Relaxed structures from a DFT study of C on Si's site next to O on C's site in SiC (P63mc)

They can include metastable forms and reference structures, such as a clean host or a free molecule. Learned potentials proposed many of the starting structures, and made any amorphous part.

A periodic cell (C200OSi199), relaxed in HSE06:
400
Lattice="15.3642 0 0 -7.6821 13.3058 0 0 0 20.1129" pbc="T T T"
Si -1.535 2.661 -0.001
Si 1.538 2.661 0.002
Si 4.607 2.661 0.002
Si 7.68 2.661 -0.001
Si 10.755 2.661 -0.001
Si 0.001 5.323 0
Si 3.073 5.323 0.002
Si 6.145 5.323 0
Si 1.536 7.986 -0.002
Si 4.609 7.986 -0.002
C -1.534 2.657 1.887
C 1.539 2.656 1.892
C 4.606 2.656 1.892
C 7.68 2.657 1.887
C 10.755 2.658 1.886
C 0.002 5.319 1.888
C 3.073 5.319 1.89
C 6.144 5.319 1.888
C 9.218 5.319 1.884
C 12.292 5.319 1.884
C -1.536 7.982 1.884
C 1.536 7.983 1.885
C 4.609 7.983 1.885
C 7.682 7.982 1.884
C 10.755 7.98 1.882
C -6.145 10.643 1.885
C -3.073 10.643 1.885
C -0.002 10.645 1.887
C 3.073 10.645 1.886
C 6.147 10.645 1.887
C -7.68 13.303 1.888
C -4.609 13.301 1.889
C -1.539 13.303 1.888
C 1.534 13.304 1.887
C 4.611 13.304 1.887
Si 0.002 1.771 2.52
Si 3.073 1.766 2.528
Si 6.143 1.771 2.52
Si 9.217 1.772 2.516
Si 12.292 1.772 2.516
Si -1.535 4.431 2.515
Si 1.538 4.429 2.521
Si 4.608 4.429 2.521
Si 7.68 4.431 2.515
Si 10.755 4.432 2.513
Si -3.072 7.092 2.51
Si 0.002 7.093 2.513
Si 3.073 7.095 2.514
Si 6.144 7.093 2.513
Si 9.218 7.092 2.51
Si -4.609 9.753 2.51
Si -1.537 9.755 2.512
Si 1.536 9.757 2.514
Si 4.609 9.757 2.514
Si 7.682 9.755 2.512
Si -6.145 12.416 2.518
Si -3.074 12.416 2.518
Si -0.003 12.419 2.518
Si 3.073 12.419 2.516
Si 6.148 12.419 2.518
C 0.004 1.768 4.414
C 3.073 1.753 4.431
C 6.141 1.768 4.414
C 9.216 1.771 4.408
C 12.293 1.771 4.408
C -1.534 4.429 4.407
C 1.539 4.422 4.415
C 4.606 4.422 4.415
C 7.679 4.429 4.407
C 10.755 4.43 4.405
C -3.071 7.088 4.403
C 0.003 7.089 4.406
C 3.073 7.093 4.406
C 6.142 7.089 4.406
C 9.217 7.088 4.403
C -4.609 9.747 4.406
C -1.537 9.75 4.409
C 7.682 9.75 4.409
C 1.535 9.756 4.408
C 4.61 9.756 4.408
C -6.144 12.408 4.417
C -3.075 12.408 4.417
C -0.006 12.418 4.415
C 3.073 12.419 4.41
C 6.152 12.418 4.415
Si 0.008 0 5.044
Si 6.137 0 5.044
Si 9.216 -0.001 5.032
Si 12.294 -0.001 5.032
Si -1.533 2.656 5.033
Si 7.678 2.656 5.033
Si 10.755 2.656 5.029
Si 0.004 5.313 5.031
Si 3.073 5.317 5.032
Si 6.141 5.313 5.031
Si 9.216 5.313 5.026
Si 12.293 5.313 5.026
Si -1.533 7.972 5.023
Si 1.537 7.98 5.027
Si 4.608 7.98 5.027
Si 7.679 7.972 5.023
Si 10.755 7.969 5.02
Si -3.073 10.632 5.021
Si -0.001 10.642 5.029
Si 3.073 10.644 5.029
Si 6.146 10.642 5.029
Si 9.218 10.632 5.021
Si 1.539 2.647 5.052
Si 4.607 2.647 5.052
Si -4.609 13.284 5.052
C 0.022 0 6.939
C 6.123 0 6.939
C 9.211 0 6.919
C 12.298 0 6.919
C 1.547 2.636 6.941
C 4.598 2.636 6.941
C -1.528 2.655 6.918
C 7.674 2.655 6.918
C 10.755 2.655 6.915
C 0.007 5.31 6.916
C 3.073 5.321 6.913
C 6.138 5.31 6.916
C 9.215 5.31 6.913
C 12.295 5.31 6.913
C -1.531 7.968 6.91
C 1.536 7.982 6.913
C 4.609 7.982 6.913
C 7.677 7.968 6.91
C 10.755 7.963 6.908
C -3.074 10.62 6.925
C -0.007 10.641 6.916
C 3.073 10.646 6.916
C 6.152 10.641 6.916
C 9.219 10.62 6.925
C -4.609 13.248 6.971
Si 10.755 0.883 7.545
Si 9.213 3.535 7.545
Si 12.296 3.535 7.545
Si -1.53 6.191 7.543
Si 1.538 6.206 7.546
Si 4.607 6.206 7.546
Si 7.675 6.191 7.543
Si 10.755 6.186 7.54
Si -3.069 8.834 7.532
Si 9.214 8.834 7.532
Si 0 8.865 7.541
Si 3.073 8.87 7.543
Si 6.145 8.865 7.541
Si -4.609 11.472 7.506
Si -1.541 11.531 7.54
Si 1.532 11.532 7.542
Si 4.613 11.532 7.542
Si 7.686 11.531 7.54
Si 1.574 0.866 7.622
Si 4.571 0.866 7.622
Si 7.667 0.884 7.551
Si 13.843 0.884 7.551
Si 0.012 3.536 7.563
Si 6.133 3.536 7.563
Si 3.073 3.551 7.561
O -4.609 11.191 9.303
C 7.628 0.879 9.438
C 10.755 0.878 9.436
C 13.882 0.879 9.438
C 0.018 3.544 9.447
C 6.127 3.544 9.447
C 9.211 3.531 9.436
C 12.298 3.531 9.436
C 3.073 3.583 9.439
C -1.534 6.197 9.433
C 1.535 6.22 9.436
C 4.61 6.22 9.436
C 7.679 6.197 9.433
C 10.755 6.183 9.431
C -3.076 8.832 9.423
C 9.221 8.832 9.423
C -0.007 8.872 9.432
C 3.073 8.878 9.434
C 6.153 8.872 9.432
C -1.595 11.527 9.428
C 1.52 11.534 9.433
C 4.625 11.534 9.433
C 7.74 11.527 9.428
C 1.698 0.865 9.534
C 4.447 0.865 9.534
Si -3.052 10.57 10.039
Si 9.197 10.57 10.039
Si 0.089 0.01 10.069
Si 6.056 0.01 10.069
Si 9.194 0.004 10.056
Si 12.315 0.004 10.056
Si 1.593 2.647 10.096
Si 4.552 2.647 10.096
Si -1.512 2.659 10.059
Si 7.657 2.659 10.059
Si 10.755 2.653 10.057
Si 0.009 5.313 10.059
Si 3.073 5.336 10.061
Si 6.137 5.313 10.059
Si 9.212 5.304 10.056
Si 12.297 5.304 10.056
Si 10.755 7.944 10.055
Si -1.527 7.962 10.056
Si 1.536 7.989 10.056
Si 4.61 7.989 10.056
Si 7.672 7.962 10.056
Si -0.02 10.645 10.055
Si 6.165 10.645 10.055
Si 3.073 10.652 10.054
C 3.073 0.686 10.313
C 3.073 0.077 11.779
C 0.01 0.008 11.941
C 6.135 0.008 11.941
C 9.212 0.004 11.94
C 12.298 0.004 11.94
C -1.535 2.664 11.944
C 7.68 2.664 11.944
C 10.755 2.661 11.942
C -3.072 5.32 11.941
C -0.002 5.335 11.945
C 3.073 5.34 11.947
C 6.147 5.335 11.945
C 9.217 5.32 11.941
C -1.541 7.989 11.937
C 1.534 7.996 11.941
C 4.611 7.996 11.941
C 7.686 7.989 11.937
C 10.755 7.978 11.936
C -6.118 10.657 11.89
C -3.101 10.657 11.89
C -0.009 10.654 11.934
C 3.073 10.654 11.938
C 6.154 10.654 11.934
C 1.524 2.694 11.965
C 4.622 2.694 11.965
Si 3.073 1.797 12.512
Si -1.544 9.768 12.548
Si 7.69 9.768 12.548
Si -6.102 12.458 12.501
Si -3.117 12.458 12.501
Si 0.008 1.79 12.572
Si 6.138 1.79 12.573
Si 9.215 1.779 12.569
Si 12.295 1.779 12.569
Si -1.531 4.437 12.571
Si 7.677 4.437 12.571
Si 10.755 4.434 12.57
Si 1.535 4.452 12.579
Si 4.61 4.452 12.579
Si -3.072 7.092 12.568
Si 0 7.105 12.57
Si 3.073 7.109 12.572
Si 6.146 7.105 12.57
Si 9.217 7.092 12.568
Si -4.609 9.755 12.556
Si 1.533 9.768 12.566
Si 4.612 9.768 12.566
Si -0.012 12.429 12.564
Si 3.073 12.428 12.565
Si 6.157 12.429 12.564
C 3.073 1.796 14.447
C -4.609 9.762 14.442
C -1.548 9.771 14.442
C 7.693 9.771 14.442
C -6.126 12.436 14.414
C -3.093 12.436 14.414
C 0.002 1.783 14.463
C 6.144 1.783 14.463
C 9.217 1.78 14.462
C 12.292 1.78 14.462
C -1.535 4.441 14.464
C 7.681 4.441 14.464
C 10.755 4.439 14.462
C 1.536 4.453 14.47
C 4.609 4.453 14.47
C -3.074 7.1 14.458
C -0.003 7.108 14.462
C 3.073 7.11 14.464
C 6.148 7.108 14.462
C 9.219 7.1 14.458
C 1.533 9.768 14.458
C 4.612 9.768 14.458
C -0.005 12.427 14.456
C 3.073 12.427 14.458
C 6.151 12.427 14.455
Si 0.012 0.008 15.064
Si 3.073 0.027 15.062
Si 6.134 0.008 15.064
Si 9.215 0.006 15.079
Si 12.294 0.006 15.079
Si -1.534 2.666 15.083
Si 1.544 2.672 15.077
Si 4.602 2.671 15.077
Si 7.679 2.666 15.083
Si 10.755 2.664 15.083
Si -3.072 5.325 15.082
Si 0 5.332 15.085
Si 3.073 5.335 15.088
Si 6.146 5.332 15.085
Si 9.218 5.325 15.083
Si -4.609 7.988 15.076
Si -1.54 7.994 15.076
Si 1.535 7.994 15.082
Si 4.61 7.994 15.082
Si 7.686 7.994 15.076
Si -6.137 10.665 15.06
Si -3.082 10.665 15.06
Si -0.006 10.655 15.074
Si 3.073 10.653 15.079
Si 6.151 10.655 15.074
C 0.006 0.003 16.957
C 3.073 0.008 16.957
C 6.139 0.003 16.957
C 9.217 0.003 16.967
C 12.293 0.003 16.967
C -1.536 2.666 16.97
C 1.536 2.669 16.969
C 4.609 2.669 16.969
C 7.681 2.666 16.97
C 10.755 2.664 16.97
C -3.073 5.327 16.969
C -0.001 5.33 16.972
C 3.073 5.33 16.974
C 6.147 5.33 16.972
C 9.219 5.327 16.969
C -4.609 7.99 16.963
C -1.538 7.992 16.964
C 1.535 7.99 16.969
C 4.61 7.99 16.969
C 7.684 7.992 16.964
C -0.004 10.649 16.962
C 3.073 10.649 16.966
C 6.149 10.649 16.962
C -6.143 10.655 16.952
C -3.075 10.655 16.952
Si 1.538 0.894 17.592
Si 4.607 0.894 17.592
Si 7.678 0.889 17.592
Si 10.755 0.889 17.596
Si 13.832 0.889 17.592
Si 0.001 3.553 17.598
Si 3.073 3.553 17.599
Si 6.144 3.553 17.599
Si 9.218 3.551 17.598
Si 12.292 3.551 17.598
Si -1.537 6.215 17.596
Si 1.536 6.215 17.6
Si 4.609 6.215 17.6
Si 7.683 6.215 17.596
Si 10.755 6.214 17.595
Si -3.074 8.88 17.589
Si -0.001 8.876 17.595
Si 3.073 8.876 17.597
Si 6.147 8.876 17.595
Si 9.219 8.88 17.589
Si -4.609 11.542 17.587
Si -1.54 11.538 17.59
Si 1.534 11.535 17.594
Si 4.611 11.535 17.594
Si 7.685 11.538 17.59
C 1.537 0.888 19.489
C 4.608 0.888 19.489
C 7.679 0.887 19.488
C 10.755 0.887 19.49
C 13.83 0.887 19.488
C 0.001 3.549 19.493
C 6.144 3.549 19.493
C 9.218 3.548 19.491
C 12.292 3.548 19.491
C 3.073 3.55 19.494
C -1.537 6.212 19.49
C 1.536 6.212 19.493
C 4.609 6.212 19.493
C 7.682 6.212 19.49
C 10.755 6.211 19.488
C -3.073 8.874 19.484
C -0.001 8.873 19.489
C 3.073 8.873 19.49
C 6.146 8.873 19.489
C 9.219 8.874 19.484
C -4.609 11.534 19.485
C -1.538 11.533 19.486
C 1.535 11.532 19.488
C 4.61 11.532 19.488
C 7.683 11.533 19.486
Si 0.002 0.001 20.111
Si 3.073 0.001 20.111
Si 6.143 0.001 20.111
Si 9.217 0 20.111
Si 12.293 0 20.111
Si -3.073 5.323 20.11
Si 9.218 5.323 20.11
Si -4.609 7.985 20.106
Si -1.537 7.986 20.108
Si 7.682 7.986 20.108
Si -6.145 10.647 20.108
Si -3.074 10.647 20.108
Si -0.002 10.647 20.11
Si 3.073 10.646 20.11
Si 6.147 10.647 20.11

A periodic cell (C200OSi199, charge +2), relaxed in DD-r2SCAN (15.1% exact exchange):
400
Lattice="15.3472 0 0 -7.6736 13.2911 0 0 0 20.0951" pbc="T T T"
Si 0.002 0 0.002
Si 12.278 0 0
Si -1.532 2.658 -0.001
Si 1.536 2.658 -0.002
Si 10.744 2.659 -0.002
Si -3.068 5.318 0
Si 0.002 5.316 0
Si 3.069 5.316 -0.001
Si 9.209 5.318 -0.002
Si -4.604 7.978 0
Si -1.534 7.977 0
Si 1.534 7.975 0
Si 4.603 7.974 0
Si 7.673 7.976 0
Si -6.139 10.635 0.002
Si -3.07 10.635 -0.002
Si -0.001 10.634 -0.001
Si 3.068 10.633 0
Si 6.138 10.633 0.003
C 0.007 0.001 1.891
C 3.074 0.004 1.888
C 6.142 0.003 1.884
C 9.211 0.002 1.883
C 12.283 0.001 1.887
C -1.529 2.659 1.886
C 1.539 2.658 1.887
C 4.607 2.66 1.884
C 7.677 2.661 1.88
C 10.747 2.66 1.883
C -3.066 5.319 1.886
C 0.004 5.316 1.888
C 3.07 5.316 1.888
C 6.141 5.319 1.883
C 9.212 5.32 1.883
C -4.601 7.98 1.887
C -1.533 7.979 1.888
C 1.535 7.975 1.887
C 4.605 7.976 1.886
C 7.677 7.979 1.887
C -6.135 10.639 1.891
C -3.068 10.637 1.887
C -0.001 10.635 1.887
C 3.07 10.634 1.886
C 6.142 10.635 1.889
Si 0.004 1.773 2.515
Si 3.074 1.776 2.511
Si 6.144 1.776 2.505
Si 9.213 1.775 2.507
Si 12.282 1.774 2.511
Si -1.532 4.432 2.512
Si 1.537 4.428 2.517
Si 4.608 4.434 2.509
Si 7.678 4.434 2.507
Si 10.747 4.433 2.51
Si -3.067 7.091 2.512
Si 0.001 7.09 2.514
Si 3.07 7.089 2.512
Si 6.142 7.093 2.51
Si 9.211 7.092 2.511
Si 1.535 9.748 2.512
Si 4.606 9.748 2.512
Si -4.602 9.751 2.515
Si -1.536 9.751 2.517
Si 7.678 9.751 2.515
Si -6.131 12.41 2.518
Si -3.065 12.408 2.511
Si 0.004 12.408 2.509
Si 3.074 12.406 2.51
Si 6.145 12.407 2.516
C 0.008 1.772 4.413
C 3.081 1.778 4.412
C 6.149 1.779 4.402
C 9.217 1.776 4.4
C 12.285 1.774 4.404
C -1.531 4.431 4.406
C 1.539 4.423 4.418
C 4.612 4.436 4.406
C 7.681 4.437 4.4
C 10.749 4.434 4.402
C -3.067 7.093 4.406
C 0 7.089 4.409
C 3.071 7.088 4.406
C 6.144 7.096 4.403
C 9.213 7.095 4.404
C 1.535 9.749 4.406
C 4.607 9.749 4.405
C -4.601 9.755 4.413
C -1.54 9.755 4.418
C 7.683 9.757 4.412
C -6.121 12.416 4.424
C -3.059 12.413 4.412
C 0.008 12.41 4.406
C 3.078 12.407 4.403
C 6.152 12.409 4.413
Si 0.012 0.005 5.034
Si 3.091 0.013 5.025
Si 6.153 0.008 5.01
Si 9.221 0.005 5.016
Si 12.287 0.003 5.022
Si 1.54 2.649 5.037
Si -1.53 2.661 5.023
Si 4.618 2.668 5.01
Si 7.688 2.667 5.013
Si 10.752 2.663 5.018
Si -3.065 5.32 5.022
Si 0.001 5.315 5.027
Si 3.073 5.317 5.023
Si 6.149 5.326 5.016
Si 9.217 5.323 5.018
Si -4.6 7.979 5.023
Si -1.536 7.978 5.027
Si 1.535 7.976 5.023
Si 4.606 7.977 5.021
Si 7.68 7.982 5.022
Si -6.13 10.642 5.034
Si -3.076 10.643 5.037
Si 0.002 10.636 5.023
Si 3.072 10.635 5.021
Si 6.142 10.635 5.024
C 6.161 0.014 6.919
C 9.226 0.005 6.904
C 12.293 0.001 6.911
C 1.548 2.63 6.949
C -1.524 2.657 6.912
C 4.627 2.672 6.919
C 7.692 2.67 6.902
C 10.756 2.663 6.906
C -3.063 5.321 6.909
C 0.005 5.31 6.916
C 3.075 5.311 6.913
C 6.151 5.33 6.904
C 9.218 5.326 6.906
C -4.6 7.986 6.912
C -1.539 7.983 6.916
C 1.534 7.975 6.911
C 4.605 7.975 6.909
C 7.682 7.988 6.911
C -0.003 10.642 6.913
C 3.069 10.634 6.909
C 6.138 10.633 6.911
C -6.128 10.657 6.936
C -3.088 10.66 6.949
C -7.648 13.29 6.936
C 3.123 0.032 6.953
Si 4.665 0.922 7.481
Si 7.711 0.903 7.522
Si 10.761 0.893 7.532
Si 13.826 0.888 7.536
Si 0.009 3.535 7.543
Si 3.075 3.542 7.531
Si 12.289 3.549 7.535
Si 6.172 3.569 7.522
Si 9.229 3.557 7.53
Si -1.531 6.205 7.537
Si 1.537 6.201 7.535
Si 4.61 6.205 7.532
Si 7.688 6.216 7.532
Si 10.752 6.211 7.535
Si -3.074 8.874 7.543
Si -0.001 8.864 7.535
Si 3.069 8.861 7.535
Si 6.138 8.861 7.535
Si 9.216 8.873 7.536
Si -1.534 11.526 7.531
Si 1.539 11.523 7.532
Si 4.603 11.52 7.535
Si 7.663 11.514 7.542
Si 1.573 0.847 7.579
Si -4.619 11.573 7.579
O 4.893 1.053 9.298
C 7.707 0.907 9.415
C 10.763 0.893 9.424
C 13.839 0.885 9.429
C 0.036 3.5 9.433
C 3.099 3.488 9.421
C 12.296 3.548 9.427
C 6.173 3.564 9.415
C 9.23 3.558 9.422
C -1.528 6.207 9.429
C 1.541 6.189 9.425
C 4.606 6.193 9.424
C 7.689 6.217 9.424
C 10.754 6.217 9.427
C -3.091 8.916 9.433
C -0.009 8.874 9.425
C 3.064 8.859 9.426
C 6.132 8.854 9.428
C 9.22 8.885 9.429
C 1.527 11.527 9.424
C 4.594 11.518 9.428
C 7.647 11.504 9.436
C -1.569 11.574 9.42
C 1.699 0.72 9.545
C -4.666 11.746 9.545
Si 6.219 0.023 10.027
Si 9.235 0.003 10.047
Si 4.663 2.717 10.027
Si 7.709 2.68 10.048
Si 10.76 2.665 10.049
Si 3.076 5.307 10.047
Si 6.154 5.339 10.047
Si 9.222 5.329 10.049
Si 1.531 7.973 10.048
Si 4.596 7.969 10.049
Si -0.005 10.645 10.047
Si 3.06 10.629 10.049
Si 1.571 2.605 10.083
Si -1.524 2.656 10.056
Si -3.062 5.321 10.051
Si 0.01 5.303 10.051
Si -4.601 7.986 10.055
Si -1.542 7.992 10.051
Si 7.671 7.984 10.053
Si 6.11 10.617 10.056
Si 9.15 10.629 10.082
Si -3.098 10.692 10.083
Si 7.64 13.244 10.082
Si 4.61 13.285 10.053
C -5.017 13.054 10.223
C -4.67 13.254 11.687
C 6.103 0.021 11.879
C 9.2 0.003 11.926
C 4.604 2.618 11.879
C 1.521 2.655 11.936
C 7.676 2.661 11.925
C 10.743 2.659 11.93
C 13.808 2.655 11.934
C -3.07 5.317 11.932
C -0.003 5.311 11.931
C 3.066 5.304 11.924
C 6.136 5.309 11.926
C 9.209 5.317 11.93
C -1.542 7.976 11.931
C 1.527 7.971 11.929
C 4.596 7.968 11.93
C 7.666 7.968 11.933
C 10.737 7.973 11.934
C -3.08 10.623 11.936
C -0.013 10.637 11.924
C 3.059 10.631 11.93
C 6.125 10.626 11.937
C 9.187 10.616 11.943
C 4.594 13.289 11.933
C 7.648 13.282 11.943
Si 3.04 1.751 12.49
Si 4.599 4.424 12.546
Si -3.103 12.392 12.49
Si -0.009 12.405 12.546
Si -0.019 1.77 12.57
Si 6.146 1.777 12.552
Si 9.211 1.774 12.562
Si 12.271 1.771 12.566
Si -1.54 4.43 12.566
Si 1.528 4.432 12.564
Si 7.676 4.433 12.562
Si 10.743 4.431 12.564
Si -3.073 7.086 12.566
Si -0.006 7.086 12.56
Si 3.063 7.084 12.56
Si 6.129 7.083 12.564
Si 9.203 7.085 12.566
Si -4.616 9.733 12.57
Si -1.537 9.741 12.564
Si 1.527 9.744 12.56
Si 4.589 9.739 12.566
Si 7.648 9.728 12.576
Si -6.2 12.37 12.56
Si 3.059 12.401 12.564
Si 6.109 12.393 12.576
C 3.065 1.747 14.392
C -0.008 1.768 14.448
C 6.136 1.771 14.43
C 9.205 1.772 14.446
C 1.531 4.424 14.446
C 4.598 4.416 14.431
C 7.671 4.429 14.446
C -0.006 7.086 14.447
C 3.063 7.082 14.446
C 6.132 7.083 14.449
C -4.613 9.743 14.448
C -1.543 9.747 14.446
C 1.526 9.746 14.446
C -6.141 12.405 14.432
C -3.094 12.415 14.391
C -0.016 12.408 14.431
C 3.06 12.403 14.449
C 12.273 1.769 14.452
C -1.539 4.428 14.451
C 10.74 4.429 14.451
C -3.074 7.087 14.451
C 9.203 7.087 14.452
C 4.594 9.742 14.452
C 7.663 9.742 14.456
C 6.129 12.399 14.456
Si 6.125 0.001 15.05
Si 9.2 0 15.068
Si 15.335 -0.001 15.072
Si 1.532 2.65 15.056
Si 4.597 2.646 15.05
Si 7.672 2.658 15.068
Si 10.74 2.658 15.075
Si 13.805 2.658 15.076
Si -0.005 5.314 15.074
Si 3.065 5.311 15.068
Si 6.134 5.31 15.068
Si 9.206 5.315 15.075
Si 12.274 5.315 15.076
Si -1.54 7.973 15.074
Si 1.528 7.972 15.072
Si 4.597 7.97 15.075
Si 7.667 7.968 15.078
Si 10.738 7.969 15.076
Si -3.079 10.636 15.056
Si -0.008 10.633 15.068
Si 3.061 10.63 15.075
Si 6.127 10.627 15.081
Si 9.201 10.624 15.072
Si -4.61 13.288 15.059
Si 4.594 13.29 15.078
C 1.537 2.652 16.94
C 4.596 2.652 16.936
C 7.669 2.656 16.949
C 3.068 5.313 16.949
C 6.133 5.313 16.95
C -3.074 10.639 16.94
C -0.004 10.634 16.949
C -4.608 13.289 16.939
C -1.544 13.288 16.936
C 1.528 13.289 16.949
C 10.74 2.657 16.955
C 13.811 2.656 16.956
C -0.001 5.315 16.954
C 9.205 5.315 16.955
C 12.276 5.316 16.957
C -1.537 7.975 16.954
C 1.532 7.974 16.953
C 4.6 7.972 16.956
C 7.669 7.972 16.958
C 10.74 7.975 16.956
C 3.065 10.631 16.956
C 6.134 10.63 16.959
C 9.203 10.634 16.951
C 4.599 13.289 16.958
C 7.672 13.287 16.951
Si 1.532 0.884 17.579
Si 4.599 0.884 17.575
Si 7.667 0.884 17.576
Si 10.738 0.885 17.584
Si 13.809 0.884 17.585
Si 0 3.542 17.58
Si 3.067 3.542 17.577
Si 6.133 3.541 17.576
Si 9.205 3.543 17.583
Si 12.276 3.544 17.586
Si -1.536 6.202 17.586
Si 1.533 6.201 17.583
Si 4.601 6.2 17.583
Si 7.67 6.2 17.584
Si 10.741 6.202 17.586
Si -3.072 8.863 17.58
Si -0.002 8.861 17.583
Si 3.066 8.859 17.585
Si 6.134 8.858 17.588
Si 9.205 8.86 17.585
Si -4.608 11.519 17.579
Si -1.539 11.519 17.577
Si 1.531 11.518 17.583
Si 4.599 11.517 17.588
Si 7.669 11.517 17.587
C 1.536 0.886 19.471
C 4.603 0.886 19.467
C 7.671 0.885 19.467
C 10.742 0.886 19.474
C 13.814 0.885 19.475
C 0.003 3.543 19.471
C 3.069 3.543 19.469
C 6.136 3.543 19.467
C 9.208 3.545 19.472
C 12.279 3.545 19.475
C -1.533 6.204 19.476
C 1.535 6.202 19.473
C 4.603 6.202 19.473
C 7.672 6.203 19.474
C 10.743 6.204 19.475
C -3.069 8.865 19.471
C 0 8.862 19.473
C 3.068 8.861 19.475
C 6.137 8.861 19.477
C 9.208 8.864 19.475
C -4.605 11.521 19.471
C -1.536 11.52 19.469
C 1.533 11.519 19.473
C 4.603 11.519 19.477
C 7.673 11.519 19.476
Si 3.07 0.001 20.092
Si 6.138 0.001 20.09
Si 9.207 0 20.092
Si 4.604 2.658 20.09
Si 7.673 2.658 20.089
Si 6.138 5.317 20.092
